Relaxed surfaces of MnNb8O7 (P4/mmm)

Miller indices refer to the conventional cell with roughly a = 4.2 Å, c = 11.6 Å. A slab's termination, or an adsorbate's site, needn't be the most stable one. Unless it was free, the lattice is the bulk crystal's, which may come from another functional.

A (001) slab (MnNb8O7), relaxed in r2SCAN with the first 6 atoms held:
16
Lattice="4.1998 0 0 0 4.1998 0 0 0 24.4621" pbc="T T F"
Nb 2.1 0 10.68
Nb 0 2.1 10.68
O 2.1 2.1 10.937
Nb 0 0 12.856
O 2.1 0 12.865
O 0 2.1 12.865
O 2.1 2.1 7.245
Nb 2.1 0 7.71
Nb 0 2.1 7.71
Mn 0 0 9.144
O 2.1 2.1 14.91
Nb 2.1 0 15.018
Nb 0 2.1 15.018
Nb 0 0 16.95
O 2.1 0 17.051
O 0 2.1 17.051
